Relaxed structures from a DFT study of a 5-layer stack of WS2 in AbA BcB CaC AbA BcB stacking; sites lettered from the bottom, anions in capitals

They can include metastable forms, forms that only their symmetry keeps from distorting, and reference structures, such as a clean host or a free molecule. Many lattices were held, and may come from another functional.

A free-standing sheet (10 S and 5 W atoms), relaxed in r2SCAN+rVV10:
15
Lattice="2.7482 -1.5867 0 2.7482 1.5867 0 0 0 43" pbc="T T F"
S 0 0 7.425
W 1.832 0 8.99
S 0 0 10.555
S 1.832 0 13.686
W 3.664 0 15.25
S 1.832 0 16.815
S 3.664 0 19.935
W 0 0 21.5
S 3.664 0 23.065
S 0 0 26.185
W 1.832 0 27.749
S 0 0 29.315
S 1.832 0 32.446
W 3.664 0 34.01
S 1.832 0 35.575

A free-standing sheet (10 S and 5 W atoms), relaxed in rev-vdW-DF2:
15
Lattice="2.7455 -1.5851 0 2.7455 1.5851 0 0 0 43" pbc="T T F"
S 0 0 7.503
W 1.83 0 9.081
S 0 0 10.661
S 1.83 0 13.712
W 3.661 0 15.291
S 1.83 0 16.871
S 3.661 0 19.921
W 0 0 21.5
S 3.661 0 23.08
S 0 0 26.13
W 1.83 0 27.708
S 0 0 29.288
S 1.83 0 32.339
W 3.661 0 33.918
S 1.83 0 35.497

A free-standing sheet (10 S and 5 W atoms), relaxed in optB86b-vdW:
15
Lattice="2.7439 -1.5842 0 2.7439 1.5842 0 0 0 43" pbc="T T F"
S 0 0 7.469
W 1.829 0 9.048
S 0 0 10.628
S 1.829 0 13.695
W 3.659 0 15.274
S 1.829 0 16.855
S 3.659 0 19.92
W 0 0 21.499
S 3.659 0 23.08
S 0 0 26.145
W 1.829 0 27.725
S 0 0 29.305
S 1.829 0 32.373
W 3.659 0 33.952
S 1.829 0 35.531

A free-standing sheet (10 S and 5 W atoms), relaxed in LDA:
15
Lattice="2.7114 -1.5654 0 2.7114 1.5654 0 0 0 43" pbc="T T F"
S 0 0 7.792
W 1.808 0 9.356
S 0 0 10.923
S 1.808 0 13.859
W 3.615 0 15.425
S 1.808 0 16.992
S 3.615 0 19.934
W 0 0 21.499
S 3.615 0 23.066
S 0 0 26.009
W 1.808 0 27.574
S 0 0 29.141
S 1.808 0 32.078
W 3.615 0 33.644
S 1.808 0 35.209
